Relaxed crystal structures

BaCu3S3 (Pm-3n), relaxed in r2SCAN:
{"group": "Pm-3n", "cell": {"a": 6.466}, "sites": [["Ba", "2a", 0, 0, 0], ["Cu", "6c", 0.25, 0, 0.5], ["S", "6d", 0.25, 0.5, 0]]}

BaCu2S4 (P42/mnm), relaxed in r2SCAN:
{"group": "P4_2/mnm", "cell": {"a": 7.647, "c": 5.266}, "sites": [["Ba", "2a", 0, 0, 0], ["Cu", "4d", 0, 0.5, 0.25], ["S", "8i", 0.44, 0.2367, 0]]}

BaS9 (C2), relaxed in r2SCAN:
{"group": "C2", "cell": {"a": 8.024, "b": 5.615, "c": 14.152, "beta": 110.79}, "sites": [["Ba", "2a", 0, 0, 0], ["S", "4c", 0.6872, -0.0028, 0.0896], ["S", "4c", 0.9217, -0.0063, 0.2142], ["S", "4c", 0.9662, 0.3262, 0.2788], ["S", "4c", 0.8417, 0.3231, 0.3845], ["S", "2b", 0, 1.1101, 0.5]]}

BaS9 (P1), relaxed in r2SCAN:
{"group": "P1", "cell": {"a": 4.903, "b": 4.895, "c": 14.147, "alpha": 105.57, "beta": 108.26, "gamma": 69.95}, "sites": [["Ba", "1a", 0, 0, 0], ["S", "1a", 0.6978, 0.6754, 0.0891], ["S", "1a", 0.9383, 0.903, 0.2139], ["S", "1a", 0.6458, 0.2756, 0.2736], ["S", "1a", 0.5358, 0.1479, 0.3816], ["S", "1a", 0.9057, 0.1258, 0.503], ["S", "1a", 0.8192, 0.4971, 0.6114], ["S", "1a", 0.6915, 0.3664, 0.7153], ["S", "1a", 0.0728, 0.0823, 0.7852], ["S", "1a", 0.3062, 0.3181, 0.9098]]}

BaS8 (C2), relaxed in r2SCAN:
{"group": "C2", "cell": {"a": 8.099, "b": 5.58, "c": 13.922, "beta": 112.14}, "sites": [["Ba", "2a", 0, 0, 0], ["S", "4c", 0.6909, -0.0091, 0.0924], ["S", "4c", 0.9278, -0.0234, 0.2207], ["S", "4c", 0.9108, 0.2206, 0.3274], ["S", "4c", 0.8756, 0.011, 0.4405]]}

BaS8 (C2), relaxed in r2SCAN:
{"group": "C2", "cell": {"a": 8.35, "b": 5.777, "c": 11.881, "beta": 116.67}, "sites": [["Ba", "2a", 0, 0, 0], ["S", "4c", 0.697, 0.0035, 0.0946], ["S", "4c", 0.9346, 0.0572, 0.2547], ["S", "4c", 0.9563, 0.4154, 0.2828], ["S", "4c", 0.8785, 0.5083, 0.4159]]}

BaS7 (C2), relaxed in r2SCAN:
{"group": "C2", "cell": {"a": 9.563, "b": 4.812, "c": 10.025, "beta": 88.06}, "sites": [["Ba", "2a", 0, 0, 0], ["S", "4c", 0.8099, 0.5004, 0.1174], ["S", "4c", 0.8829, 0.2775, 0.2775], ["S", "4c", 0.06, 0.465, 0.3453], ["S", "2b", 0, 0.729, 0.5]]}

BaS8 (C2), relaxed in r2SCAN:
{"group": "C2", "cell": {"a": 9.453, "b": 4.913, "c": 13.031, "beta": 120.17}, "sites": [["Ba", "2a", 0, 0, 0], ["S", "4c", 0.8892, 0.4969, 0.103], ["S", "4c", 1.0534, 0.2696, 0.2484], ["S", "4c", 0.9232, 0.0548, 0.309], ["S", "4c", 0.8931, 0.3213, 0.4197]]}

BaS8 (C2/c), relaxed in r2SCAN:
{"group": "C2/c", "cell": {"a": 9.527, "b": 5.097, "c": 25.828, "beta": 122.43}, "sites": [["Ba", "4a", 0, 0, 0], ["S", "8f", 0.8896, 0.5251, 0.0472], ["S", "8f", 0.0496, 0.3036, 0.1233], ["S", "8f", 0.9136, 0.1081, 0.1518], ["S", "8f", 0.8902, 0.37, 0.2082]]}

BaS8 (P2/c), relaxed in r2SCAN:
{"group": "P2/c", "cell": {"a": 13.177, "b": 4.609, "c": 8.597, "beta": 105}, "sites": [["Ba", "2e", 0, 0.4207, 0.25], ["S", "4g", 0.1093, 0.9192, 0.0874], ["S", "4g", 0.2271, 0.7467, 0.2754], ["S", "4g", 0.3277, 0.507, 0.1795], ["S", "4g", 0.4408, 0.7914, 0.1447]]}
